Relaxed point defects in Al2HfO5 (Cmcm)

Each is one defect in a periodic cell, named by the atoms that it adds and removes. Nearby atoms may have rearranged, and its site needn't be the most stable one. Unless it was free, the lattice is the bulk crystal's, which may come from another functional.

One interstitial C atom (Al20CHf10O50, charge -2), loosely relaxed in r2SCAN:
81
Lattice="0 -9.5151 0 0 0 10.2164 -9.086 -4.7576 0" pbc="T T T"
O -7.244 -12.393 0.434
Al -7.297 -8.193 0.498
Al -3.662 -8.185 0.483
Al -0.024 -8.191 0.503
O -1.888 -7.687 0.529
Al -1.807 -3.481 0.517
Al -5.466 -3.413 0.481
O -5.475 -7.676 0.647
O -0.012 -2.954 0.6
O -3.625 -2.931 0.649
O -0.25 -0.437 1.037
O -7.264 -9.88 1.134
O -5.453 -5.11 1.141
O -3.644 -9.879 1.15
O -1.799 -5.166 1.161
O -7.288 -7.286 2.541
O -7.899 -13.328 2.556
C -9.026 -12.488 2.553
O -5.419 -12.142 2.552
Hf -7.282 -11.301 2.556
Hf -3.62 -11.29 2.555
O -3.619 -7.367 2.56
Hf -1.661 -6.671 2.554
Hf -5.43 -6.496 2.554
O -1.787 -2.61 2.559
Hf -0.008 -1.635 2.553
O -1.797 -5.166 3.944
O -7.264 -9.881 3.98
O -3.645 -9.88 3.958
O -5.458 -5.11 3.967
O -0.248 -0.438 4.071
O -5.481 -7.676 4.461
O -0.006 -2.954 4.506
O -3.627 -2.932 4.46
Al -7.297 -8.198 4.623
Al -3.663 -8.183 4.62
Al -0.023 -8.193 4.604
O -1.885 -7.687 4.579
Al -1.805 -3.479 4.586
Al -5.467 -3.414 4.63
O -7.244 -12.393 4.676
Al -7.281 -10.794 5.623
Al -3.627 -10.792 5.598
Al -1.846 -6.052 5.574
Al -5.477 -6.015 5.599
Al -0.053 -1.291 5.655
O -5.409 -11.267 5.779
O -7.29 -6.528 5.754
O -3.692 -6.527 5.766
O -0.037 -6.504 5.805
O -1.846 -1.809 5.794
O -9.072 -13.857 6.291
O -7.265 -9.093 6.279
O -3.667 -9.103 6.266
O -1.865 -4.368 6.253
O -5.439 -4.337 6.275
O -7.267 -11.577 7.662
Hf -7.282 -7.694 7.666
Hf -3.661 -7.697 7.661
Hf -0.015 -7.667 7.662
O -1.86 -6.884 7.662
O -5.482 -6.847 7.663
Hf -1.854 -2.979 7.661
Hf -5.462 -2.922 7.663
O -3.64 -2.117 7.659
O -0.026 -2.115 7.665
O -9.073 -13.857 9.033
O -7.264 -9.091 9.054
O -3.667 -9.104 9.055
O -1.867 -4.368 9.069
O -5.438 -4.336 9.051
O -5.408 -11.267 9.546
O -0.037 -6.505 9.52
O -1.849 -1.808 9.526
O -7.29 -6.527 9.575
O -3.691 -6.527 9.556
Al -7.281 -10.792 9.707
Al -3.627 -10.791 9.728
Al -1.847 -6.053 9.748
Al -5.476 -6.015 9.726
Al -0.055 -1.291 9.669

One interstitial C atom (Al20CHf10O50, charge -1, atomic moments summing to 0.6 μB), loosely relaxed in r2SCAN:
81
Lattice="0 -9.5151 0 0 0 10.2164 -9.086 -4.7576 0" pbc="T T T"
Al -0.035 -8.225 0.339
Al -7.293 -8.26 0.432
Al -5.441 -3.354 0.436
O -7.301 -12.41 0.506
O -9.016 -7.652 0.54
Al -3.636 -8.126 0.571
O -5.541 -7.643 0.603
O -1.778 -7.618 0.595
Al -1.759 -3.362 0.585
O -3.64 -2.92 0.668
O -0.351 -0.358 0.941
O -7.279 -9.948 1.11
O -3.674 -9.848 1.208
O -1.749 -5.082 1.199
O -5.716 -5.017 1.194
C -6.958 -5.168 1.882
O -3.639 -7.305 2.315
Hf -8.791 -6.289 2.406
O -1.693 -2.494 2.385
Hf -7.268 -11.401 2.515
O -5.403 -12.133 2.553
Hf -3.537 -11.283 2.585
Hf -5.596 -6.685 2.604
Hf -1.838 -6.515 2.566
O -7.323 -7.729 2.74
O -0.033 -7.392 2.661
O -7.269 -10.026 3.934
O -3.604 -9.9 4.012
O -5.285 -5.198 3.954
O -1.836 -5.135 3.983
O -0.103 -0.379 3.951
O -3.566 -2.952 4.441
O -7.242 -12.539 4.458
Al -7.331 -8.311 4.525
O -5.427 -7.755 4.475
O -1.893 -7.69 4.476
Al -5.411 -3.487 4.549
O -0.011 -2.949 4.548
Al -0.014 -8.203 4.555
Al -3.647 -8.256 4.738
Al -1.763 -3.46 4.663
Al -0.017 -1.304 5.535
Al -7.245 -10.868 5.562
Al -3.621 -10.854 5.641
Al -5.439 -6.062 5.553
Al -1.847 -6.076 5.615
O -5.438 -11.361 5.694
O -9.084 -11.337 5.679
O -7.244 -6.546 5.749
O -3.674 -6.596 5.799
O -1.808 -1.805 5.779
O -7.262 -9.153 6.209
O -0.001 -9.126 6.215
O -5.445 -4.392 6.245
O -3.662 -9.159 6.342
O -1.822 -4.395 6.293
O -1.828 -6.886 7.546
O -3.653 -2.155 7.512
O -7.248 -11.634 7.595
Hf -7.284 -7.721 7.596
Hf -0.002 -7.693 7.572
Hf -5.443 -2.989 7.617
Hf -3.622 -7.725 7.713
Hf -1.841 -2.98 7.678
O -0.022 -2.149 7.704
O -5.446 -6.901 7.758
O -9.053 -13.868 8.927
O -7.254 -9.129 9.007
O -3.621 -9.086 9.134
O -5.378 -4.354 9.081
O -1.831 -4.335 9.111
O -7.289 -6.5 9.449
O -5.419 -11.297 9.537
O -0.022 -6.527 9.471
O -1.884 -1.798 9.519
O -3.641 -6.514 9.609
Al -5.501 -6.089 9.601
Al -0.039 -1.3 9.593
Al -7.285 -10.806 9.674
Al -3.63 -10.754 9.818
Al -1.808 -5.988 9.793

One interstitial C atom (Al20CHf10O50, charge +1, atomic moments summing to 0.6 μB), loosely relaxed in r2SCAN:
81
Lattice="0 -9.5151 0 0 0 10.2164 -9.086 -4.7576 0" pbc="T T T"
Al -1.918 -3.456 0.382
Al -9.02 -12.908 0.516
Al -7.425 -8.116 0.503
Al -5.437 -3.487 0.467
O -7.16 -12.391 0.65
Al -3.52 -8.241 0.592
O -1.762 -7.649 0.577
O -0.126 -2.905 0.577
O -3.702 -2.911 0.697
O -5.464 -8.46 1.003
O -5.464 -5.222 1.084
O -1.834 -5.104 1.085
O -0.016 -0.352 1.097
O -3.237 -9.911 1.201
O -7.251 -9.833 1.179
C -5.831 -9.69 1.574
O -7.304 -7.271 2.272
O -9.041 -12.071 2.434
O -3.639 -7.306 2.361
Hf -1.792 -6.5 2.478
Hf -0.068 -1.725 2.506
Hf -3.736 -11.219 2.608
Hf -5.47 -6.517 2.582
Hf -7.172 -11.327 2.657
O -1.883 -2.544 2.703
O -5.447 -12.335 2.775
O -9.059 -5.072 3.899
O -1.835 -5.086 3.867
O -7.379 -9.893 4.018
O -3.644 -9.862 4.026
O -5.464 -5.188 4
O -9.013 -7.651 4.387
O -1.844 -7.66 4.388
O -7.338 -12.437 4.505
O -5.48 -7.708 4.482
Al -1.808 -3.375 4.524
Al -0.045 -8.181 4.639
Al -5.445 -3.455 4.602
O -3.633 -2.907 4.557
Al -7.29 -8.238 4.725
Al -3.635 -8.216 4.721
Al -9.056 -5.995 5.484
Al -1.845 -5.982 5.459
Al -7.333 -10.81 5.64
Al -3.614 -10.835 5.647
O -5.518 -11.278 5.729
Al -5.458 -6.045 5.662
O -1.71 -1.784 5.726
O -7.3 -6.563 5.807
O -3.607 -6.569 5.775
O -0.092 -6.561 5.788
O -1.757 -4.347 6.184
O -7.31 -9.125 6.336
O -3.612 -9.125 6.329
O -0.035 -9.112 6.255
O -5.486 -4.341 6.259
O -3.605 -2.144 7.416
O -5.45 -6.8 7.637
Hf -1.805 -2.971 7.596
Hf -5.438 -2.872 7.589
O -7.3 -11.595 7.683
Hf -3.655 -7.754 7.743
Hf -7.272 -7.703 7.71
Hf -0.033 -7.718 7.679
O -9.07 -6.897 7.91
O -1.862 -6.931 7.94
O -1.96 -4.393 8.994
O -5.422 -4.27 9.018
O -9.003 -13.864 9.059
O -7.294 -9.098 9.114
O -3.672 -9.134 9.13
O -5.396 -11.258 9.469
O -1.92 -1.829 9.505
O -9.019 -11.284 9.6
Al -7.229 -10.83 9.605
Al -5.452 -5.917 9.558
O -3.828 -6.683 9.712
O -7.123 -6.625 9.663
Al -1.795 -6.077 9.688
Al -0.097 -1.279 9.677
Al -3.626 -10.772 9.833

One interstitial C atom (Al20CHf10O50, charge +3, atomic moments summing to 0.7 μB), loosely relaxed in r2SCAN:
81
Lattice="0 -9.5151 0 0 0 10.2164 -9.086 -4.7576 0" pbc="T T T"
Al -7.258 -8.264 0.367
Al -3.645 -8.265 0.37
Al -0.068 -8.219 0.458
Al -5.455 -3.472 0.489
Al -1.753 -3.453 0.481
O -7.312 -12.475 0.6
O -5.452 -7.715 0.639
O -3.603 -2.959 0.596
O -9.014 -7.693 0.668
O -1.883 -7.694 0.676
O -7.318 -9.919 1.106
O -3.591 -9.918 1.109
O -5.454 -5.169 1.128
O -9.063 -5.121 1.164
O -1.837 -5.123 1.173
O -5.453 -12.252 2.396
Hf -7.262 -11.398 2.427
Hf -3.645 -11.399 2.425
Hf -5.459 -6.493 2.542
O -1.814 -2.611 2.53
O -0.001 -7.366 2.585
Hf -9.082 -6.508 2.572
Hf -1.816 -6.509 2.582
O -7.265 -7.325 2.802
O -3.643 -7.323 2.8
C -5.452 -9.195 3.596
O -6.649 -9.83 3.756
O -4.258 -9.831 3.759
O -5.452 -5.199 4.033
O -1.818 -5.127 3.98
O -0.013 -0.371 3.972
O -7.207 -12.35 4.439
O -5.453 -8.055 4.373
O -3.689 -2.835 4.434
O -1.753 -7.706 4.494
O -0.075 -2.949 4.487
Al -9.039 -12.946 4.611
Al -7.405 -8.091 4.596
Al -3.506 -8.09 4.602
Al -5.451 -3.464 4.635
Al -1.868 -3.439 4.634
Al -1.789 -6.052 5.632
Al -0.033 -1.29 5.627
O -9.036 -11.298 5.72
O -7.194 -6.587 5.674
O -3.717 -6.586 5.676
O -1.869 -1.785 5.726
Al -7.242 -10.896 5.81
Al -3.661 -10.895 5.815
Al -5.455 -5.934 5.775
O -5.45 -11.277 5.883
O -7.344 -9.137 6.104
O -3.564 -9.137 6.11
O -8.991 -13.874 6.249
O -1.912 -4.363 6.263
O -5.45 -4.273 6.292
O -9.063 -6.911 7.462
O -1.844 -6.913 7.456
Hf -7.267 -7.753 7.585
Hf -3.638 -7.753 7.588
O -5.452 -6.87 7.556
O -7.299 -11.625 7.673
Hf -0.04 -7.755 7.652
Hf -1.781 -2.998 7.667
Hf -5.453 -2.936 7.742
O -3.607 -2.109 7.679
O -7.266 -9.167 8.973
O -3.64 -9.167 8.976
O -0.052 -9.149 9.052
O -5.454 -4.387 9.066
O -1.767 -4.386 9.067
O -7.265 -6.604 9.493
O -3.636 -6.604 9.5
O -5.457 -11.334 9.596
O -0.068 -6.597 9.559
O -1.753 -1.837 9.566
Al -7.315 -10.841 9.675
Al -3.595 -10.841 9.676
Al -5.453 -6.07 9.705
Al -9.053 -6.042 9.779
Al -1.849 -6.037 9.787

One interstitial P atom (Al20Hf10O50P, charge -3), loosely relaxed in r2SCAN:
81
Lattice="0 -9.5151 0 0 0 10.2164 -9.086 -4.7576 0" pbc="T T T"
Al -5.531 -3.45 0.443
Al -7.59 -8.501 0.48
Al -0.056 -8.214 0.493
O -4.61 -7.167 0.539
Al -1.853 -3.435 0.499
O -7.341 -12.449 0.584
Al -3.52 -8.529 0.616
O -3.649 -2.96 0.561
O -1.874 -7.637 0.715
O -0.109 -2.91 0.849
O -8.19 -10.114 1.027
O -2.877 -10.111 1.073
O -5.608 -5.108 1.081
O -9.073 -5.095 1.239
O -2.001 -5.093 1.194
P -5.627 -9.278 1.64
Hf -5.444 -6.689 2.386
Hf -3.766 -11.169 2.498
Hf -7.224 -11.133 2.486
O -5.488 -12.258 2.557
Hf -1.791 -6.487 2.625
O -9.084 -12.139 2.689
Hf -0.113 -1.734 2.675
O -1.945 -2.605 2.753
O -3.566 -7.264 2.938
O -7.369 -7.155 2.898
O -5.421 -5.208 3.83
O -3.561 -9.851 3.947
O -7.458 -9.832 3.975
O -1.791 -5.108 4.018
O -0.09 -0.336 4.025
O -7.207 -12.4 4.433
Al -5.478 -3.53 4.417
O -5.472 -7.736 4.511
O -3.743 -2.894 4.492
Al -9.037 -12.902 4.581
Al -7.287 -8.113 4.592
Al -3.638 -8.127 4.609
O -1.762 -7.665 4.576
Al -1.915 -3.406 4.612
O -0.087 -2.902 4.59
Al -5.465 -6.043 5.426
Al -7.26 -10.743 5.533
Al -3.68 -10.746 5.529
Al -1.796 -6.103 5.662
Al -0.006 -1.328 5.665
O -8.977 -11.304 5.776
O -7.222 -6.54 5.771
O -3.713 -6.531 5.775
O -1.926 -1.778 5.806
O -5.473 -11.184 5.867
O -8.955 -13.914 6.249
O -5.487 -4.344 6.153
O -7.24 -9.098 6.275
O -3.674 -9.105 6.252
O -1.899 -4.388 6.288
O -1.77 -7.074 7.274
O -9.071 -6.909 7.441
Hf -0.001 -7.813 7.635
Hf -5.469 -2.954 7.595
Hf -7.283 -7.747 7.702
Hf -3.623 -7.689 7.665
Hf -1.773 -2.99 7.657
O -7.297 -11.704 7.826
O -5.481 -6.948 7.921
O -3.619 -2.207 7.868
O -7.429 -9.241 9.025
O -3.385 -6.123 8.999
O -5.547 -4.352 8.986
O -0.013 -9.206 9.1
O -3.564 -9.137 9.085
O -1.503 -4.321 9.121
O -0.175 -6.7 9.453
O -1.697 -1.86 9.5
O -5.483 -11.343 9.564
Al -7.412 -10.943 9.632
Al -3.56 -10.904 9.626
Al -5.227 -5.984 9.614
O -7.359 -6.764 9.688
Al -1.819 -5.969 9.807
Al -9.058 -6.06 9.906

One interstitial P atom (Al20Hf10O50P, charge -1), loosely relaxed in r2SCAN:
81
Lattice="0 -9.5151 0 0 0 10.2164 -9.086 -4.7576 0" pbc="T T T"
Al -3.264 -8.299 0.236
Al -9.078 -13.048 0.345
Al -7.653 -8.511 0.416
Al -5.462 -3.503 0.509
O -7.323 -12.543 0.583
O -4.9 -7.753 0.621
Al -1.895 -3.41 0.581
O -3.675 -2.946 0.577
O -0.097 -2.936 0.741
O -1.691 -7.668 0.771
O -8.082 -10.187 1.021
O -3.279 -9.912 1.005
O -5.427 -5.235 1.074
O -9.065 -5.147 1.1
O -1.927 -5.111 1.23
P -5.779 -8.884 1.65
O -5.473 -12.214 2.429
Hf -7.289 -11.294 2.473
Hf -3.744 -11.162 2.46
O -1.942 -2.566 2.52
Hf -5.451 -6.564 2.555
Hf -0.106 -1.694 2.58
Hf -1.781 -6.489 2.668
O -9.068 -12.133 2.819
O -3.579 -7.227 2.914
O -7.385 -6.983 3.039
O -7.277 -9.815 3.841
O -3.597 -9.839 3.919
O -5.435 -5.111 3.953
O -1.788 -5.085 4.034
O -0.185 -0.315 3.96
O -7.182 -12.409 4.437
O -3.673 -2.874 4.475
Al -9.066 -12.895 4.578
Al -7.309 -8.09 4.579
Al -3.649 -8.116 4.583
O -5.482 -7.666 4.596
O -1.797 -7.642 4.606
Al -5.438 -3.456 4.619
O -0.123 -2.9 4.55
Al -1.888 -3.422 4.69
Al -7.222 -10.742 5.453
Al -3.653 -10.744 5.519
Al -5.491 -6.023 5.53
Al -0.047 -1.271 5.552
O -8.964 -11.283 5.734
Al -1.802 -6.053 5.666
O -5.448 -11.266 5.807
O -7.314 -6.531 5.833
O -3.699 -6.483 5.786
O -1.875 -1.757 5.855
O -8.996 -13.891 6.207
O -7.279 -9.105 6.204
O -3.684 -9.095 6.21
O -5.484 -4.355 6.261
O -1.872 -4.351 6.322
O -1.78 -6.926 7.353
Hf -9.084 -12.512 7.573
Hf -3.601 -7.68 7.565
Hf -7.259 -7.772 7.665
Hf -5.458 -2.99 7.688
Hf -1.804 -2.962 7.723
O -7.272 -11.723 7.827
O -9.054 -6.931 7.805
O -3.645 -2.181 7.844
O -5.449 -6.934 7.86
O -3.451 -9.18 8.903
O -7.393 -9.261 9.005
O -0.006 -9.209 8.981
O -5.447 -4.415 9.052
O -1.726 -4.353 9.135
O -0.132 -6.698 9.419
O -3.413 -6.588 9.436
O -5.496 -11.306 9.62
Al -7.379 -10.969 9.617
Al -3.61 -10.875 9.624
O -1.786 -1.838 9.584
O -7.23 -6.75 9.684
Al -9.059 -6.123 9.703
Al -5.394 -6.14 9.668
Al -1.752 -5.975 9.851

One interstitial P atom (Al20Hf10O50P, charge +1), loosely relaxed in r2SCAN:
81
Lattice="0 -9.5151 0 0 0 10.2164 -9.086 -4.7576 0" pbc="T T T"
O -7.268 -12.401 0.417
Al -7.269 -8.299 0.414
Al -0.037 -8.07 0.423
Al -5.412 -3.31 0.425
Al -3.656 -8.15 0.537
Al -1.795 -3.391 0.538
O -1.839 -7.676 0.582
O -8.98 -7.623 0.641
O -5.556 -7.624 0.646
O -3.611 -2.918 0.58
O -7.269 -9.956 1.092
O -3.64 -9.859 1.163
O -1.81 -5.102 1.163
O -8.711 -5.025 1.173
O -5.826 -5.026 1.174
P -7.269 -4.776 2.095
O -5.397 -12.104 2.36
O -3.679 -7.33 2.376
O -0.051 -7.346 2.371
O -1.772 -2.575 2.365
Hf -7.268 -11.408 2.493
Hf -3.597 -11.271 2.54
Hf -1.851 -6.515 2.539
Hf -8.959 -6.711 2.644
Hf -5.581 -6.715 2.646
O -7.271 -7.791 2.765
O -7.266 -10.064 3.959
O -3.617 -9.915 3.987
O -5.356 -5.205 3.96
O -1.834 -5.158 3.985
O -0.098 -0.445 3.958
O -1.819 -7.729 4.43
O -3.632 -2.971 4.429
O -7.267 -12.547 4.505
O -5.4 -7.773 4.481
O -0.056 -3.015 4.478
Al -7.271 -8.361 4.574
Al -3.596 -8.263 4.703
Al -0.022 -8.281 4.672
Al -5.428 -3.526 4.676
Al -1.857 -3.508 4.706
Al -7.268 -10.908 5.59
Al -3.629 -10.845 5.614
Al -5.429 -6.108 5.62
Al -1.821 -6.089 5.612
Al -0.023 -1.348 5.616
O -7.271 -6.624 5.686
O -0.015 -6.627 5.749
O -5.435 -11.385 5.75
O -3.618 -6.615 5.751
O -1.832 -1.857 5.753
O -7.271 -9.198 6.23
O -3.612 -9.168 6.312
O -0.017 -9.179 6.287
O -5.433 -4.423 6.29
O -1.839 -4.411 6.312
Hf -7.267 -7.744 7.579
O -5.449 -6.889 7.621
O -3.616 -2.121 7.649
O -0.001 -2.13 7.628
O -7.267 -11.671 7.66
Hf -3.628 -7.737 7.686
Hf -0.023 -7.728 7.659
O -1.834 -6.88 7.651
Hf -5.425 -2.971 7.661
Hf -1.825 -2.979 7.687
O -7.268 -9.126 9
O -3.655 -9.087 9.102
O -0.075 -9.11 9.089
O -5.374 -4.353 9.092
O -1.796 -4.33 9.102
O -7.266 -6.527 9.427
O -5.411 -11.27 9.511
O -0.04 -6.514 9.511
Al -7.268 -10.815 9.634
O -3.69 -6.521 9.604
Al -9.033 -6.063 9.617
Al -5.502 -6.06 9.625
O -1.761 -1.762 9.6
Al -3.603 -10.772 9.736
Al -1.847 -6.013 9.736

One interstitial P atom (Al20Hf10O50P, charge +3), loosely relaxed in r2SCAN:
81
Lattice="0 -9.5151 0 0 0 10.2164 -9.086 -4.7576 0" pbc="T T T"
Al -3.586 -8.166 0.541
Al -7.079 -8.14 0.467
Al -5.504 -3.41 0.54
Al -2.011 -3.382 0.465
O -7.403 -12.389 0.604
O -5.384 -7.659 0.617
O -1.686 -7.631 0.604
O -3.705 -2.9 0.617
Al -0.002 -8.408 0.689
O -0.003 -3.558 0.795
O -7.253 -9.862 1.097
O -1.835 -5.104 1.093
P -0.006 -5.129 1.11
O -0.002 -0.628 1.053
O -3.578 -9.864 1.188
O -5.512 -5.108 1.186
O -5.509 -12.085 2.39
O -7.24 -7.387 2.391
O -3.582 -7.321 2.385
O -1.852 -2.629 2.397
Hf -7.355 -11.396 2.588
Hf -3.672 -11.27 2.572
O -0.003 -7.765 2.643
Hf -1.733 -6.639 2.588
Hf -5.422 -6.513 2.57
Hf -0.001 -1.874 2.584
O -7.259 -9.917 3.905
O -1.832 -5.159 3.904
O -0.001 -0.495 3.946
O -3.66 -9.909 4.01
O -5.428 -5.153 4.01
O -7.252 -12.484 4.446
O -1.838 -7.726 4.444
O -0.001 -3.023 4.428
Al -0.002 -8.308 4.533
O -5.424 -7.71 4.466
O -3.666 -2.952 4.468
Al -7.245 -8.249 4.638
Al -1.844 -3.49 4.636
Al -3.643 -8.257 4.722
Al -5.447 -3.499 4.721
Al -7.276 -10.808 5.519
Al -1.814 -6.05 5.518
Al -3.649 -10.837 5.645
Al -5.44 -6.079 5.644
Al -0.001 -1.374 5.575
O -7.28 -6.618 5.728
O -0.002 -6.609 5.721
O -1.808 -1.86 5.726
O -5.506 -11.351 5.804
O -3.584 -6.594 5.804
O -0.002 -9.182 6.204
O -7.295 -9.165 6.255
O -3.611 -9.151 6.333
O -5.481 -4.394 6.332
O -1.794 -4.408 6.254
Hf 0 -7.796 7.543
Hf -7.257 -7.739 7.637
O -5.458 -6.886 7.648
Hf -1.832 -2.981 7.636
O -3.631 -2.128 7.644
Hf -3.626 -7.721 7.713
Hf -5.464 -2.963 7.712
O -0.002 -2.069 7.701
O -7.348 -11.655 7.908
O -1.74 -6.899 7.908
O -7.085 -9.083 9.056
O -3.559 -9.104 9.11
O -0.003 -8.97 9.118
O -5.529 -4.347 9.109
O -2.007 -4.326 9.054
Al -0.002 -1.188 9.482
O -5.422 -11.294 9.59
Al -7.154 -10.797 9.6
O -7.353 -6.608 9.616
O -3.666 -6.536 9.59
Al -1.934 -6.04 9.597
O -1.738 -1.849 9.616
Al -3.629 -10.772 9.769
Al -5.461 -6.017 9.766
O -0.002 -5.876 9.895

One interstitial P atom (Al20Hf10O50P, charge +5), loosely relaxed in r2SCAN:
81
Lattice="0 -9.5151 0 0 0 10.2164 -9.086 -4.7576 0" pbc="T T T"
Al -8.98 -13.064 0.411
Al -3.621 -8.291 0.357
Al -1.751 -3.39 0.419
Al -7.267 -8.243 0.463
Al -5.439 -3.459 0.546
O -9.062 -7.699 0.592
O -7.266 -12.496 0.679
O -5.334 -7.74 0.708
O -3.716 -9.939 1.041
O -3.6 -3.181 0.957
O -7.234 -9.909 1.149
O -1.834 -8.116 1.143
O -8.967 -5.176 1.149
O -1.868 -5.113 1.122
O -5.164 -5.195 1.273
O -5.499 -12.05 2.545
O -7.279 -7.449 2.523
Hf -9.073 -6.573 2.55
Hf -3.21 -4.693 2.55
Hf -7.347 -11.247 2.565
Hf -3.681 -11.16 2.553
P -1.764 -7.475 2.553
O -0.286 -7.06 2.557
O -3.238 -6.86 2.553
Hf -5.471 -6.762 2.557
O -1.827 -2.633 2.563
O -5.172 -5.201 3.844
O -7.231 -9.916 3.985
O -1.837 -8.126 3.959
O -8.958 -5.177 3.953
O -1.867 -5.115 3.976
O -3.721 -9.941 4.066
O -3.604 -3.187 4.145
O -7.261 -12.502 4.438
O -5.346 -7.747 4.403
O -9.051 -7.702 4.508
Al -5.435 -3.468 4.572
Al -8.982 -13.066 4.694
Al -7.267 -8.257 4.679
Al -3.624 -8.294 4.749
Al -1.747 -3.388 4.673
Al -7.225 -10.86 5.604
O -0.099 -6.684 5.637
Al -9.002 -6.101 5.6
Al -5.351 -6.088 5.572
O -5.38 -11.418 5.718
O -3.454 -6.653 5.666
O -7.154 -6.619 5.711
Al -1.757 -5.894 5.665
O -1.868 -1.805 5.714
Al -3.648 -10.764 5.775
O -5.384 -4.413 6.193
O -7.23 -9.181 6.289
O -0.031 -9.185 6.28
O -3.529 -9.101 6.344
O -1.781 -4.273 6.29
O -7.264 -11.715 7.63
Hf -7.174 -7.755 7.673
Hf -0.012 -7.761 7.658
Hf -3.523 -7.629 7.661
O -8.998 -6.874 7.671
O -5.349 -6.856 7.653
O -1.736 -6.718 7.664
Hf -5.441 -3.07 7.663
Hf -1.772 -2.855 7.659
O -3.66 -2.066 7.662
O -0.027 -9.18 9.041
O -3.533 -9.098 8.979
O -1.785 -4.275 9.022
O -7.227 -9.175 9.061
O -5.389 -4.409 9.141
Al -3.65 -10.762 9.547
O -5.39 -11.412 9.606
O -7.148 -6.614 9.623
Al -1.753 -5.895 9.649
O -1.874 -1.804 9.603
O -0.087 -6.677 9.679
O -3.455 -6.648 9.653
Al -9.007 -6.1 9.716
Al -7.229 -10.846 9.754
Al -5.347 -6.082 9.767

One interstitial P atom (Al20Hf10O50P, charge -2, atomic moments summing to 0.6 μB), loosely relaxed in r2SCAN:
81
Lattice="0 -9.5151 0 0 0 10.2164 -9.086 -4.7576 0" pbc="T T T"
Al -3.343 -8.232 0.231
Al -0.005 -8.257 0.402
Al -7.628 -8.577 0.511
O -4.897 -7.46 0.517
Al -5.478 -3.487 0.485
O -7.324 -12.515 0.587
Al -1.876 -3.384 0.603
O -3.671 -2.915 0.576
O -1.721 -7.636 0.776
O -0.068 -2.926 0.805
O -8.209 -10.212 1.016
O -3.266 -9.881 0.972
O -5.525 -5.176 1.092
O -9.083 -5.111 1.191
O -1.962 -5.081 1.242
P -5.778 -9.212 1.857
Hf -3.79 -11.122 2.439
Hf -5.448 -6.694 2.446
O -5.475 -12.27 2.509
Hf -7.262 -11.244 2.5
O -1.956 -2.528 2.526
Hf -1.767 -6.481 2.666
Hf -0.107 -1.709 2.651
O -9.073 -12.139 2.817
O -3.561 -7.237 2.907
O -7.379 -7.117 2.961
O -3.534 -9.839 3.912
O -5.433 -5.19 3.852
O -7.414 -9.847 3.958
O -1.781 -5.074 4.037
O -0.123 -0.34 4.021
O -7.17 -12.418 4.446
O -5.471 -7.72 4.536
Al -5.436 -3.52 4.454
O -3.695 -2.88 4.452
Al -9.041 -12.904 4.584
Al -7.307 -8.12 4.603
Al -3.629 -8.116 4.573
O -1.777 -7.644 4.59
O -0.124 -2.903 4.579
Al -1.914 -3.409 4.698
Al -5.483 -6.039 5.44
Al -7.22 -10.759 5.525
Al -3.665 -10.735 5.498
Al -1.783 -6.067 5.655
Al -0.028 -1.322 5.659
O -8.955 -11.301 5.76
O -7.253 -6.548 5.791
O -3.709 -6.49 5.753
O -1.923 -1.772 5.84
O -5.433 -11.211 5.852
O -8.98 -13.913 6.239
O -3.671 -9.089 6.196
O -5.465 -4.351 6.172
O -7.248 -9.108 6.271
O -1.897 -4.366 6.331
O -1.765 -6.976 7.271
O -9.071 -6.912 7.531
Hf -0.003 -7.776 7.589
Hf -3.606 -7.651 7.558
Hf -5.443 -2.994 7.623
Hf -7.262 -7.75 7.695
Hf -1.797 -2.966 7.716
O -7.267 -11.726 7.809
O -5.458 -6.916 7.893
O -3.633 -2.203 7.891
O -3.488 -9.153 8.9
O -0.009 -9.211 9.044
O -5.449 -4.398 9.021
O -7.395 -9.238 9.054
O -1.619 -4.314 9.161
O -3.288 -6.515 9.298
O -0.133 -6.701 9.401
O -5.504 -11.312 9.604
Al -7.384 -10.969 9.62
Al -3.608 -10.854 9.61
O -1.731 -1.823 9.579
O -7.315 -6.711 9.655
Al -5.424 -6.092 9.669
Al -9.053 -6.079 9.843
Al -1.716 -5.944 9.869
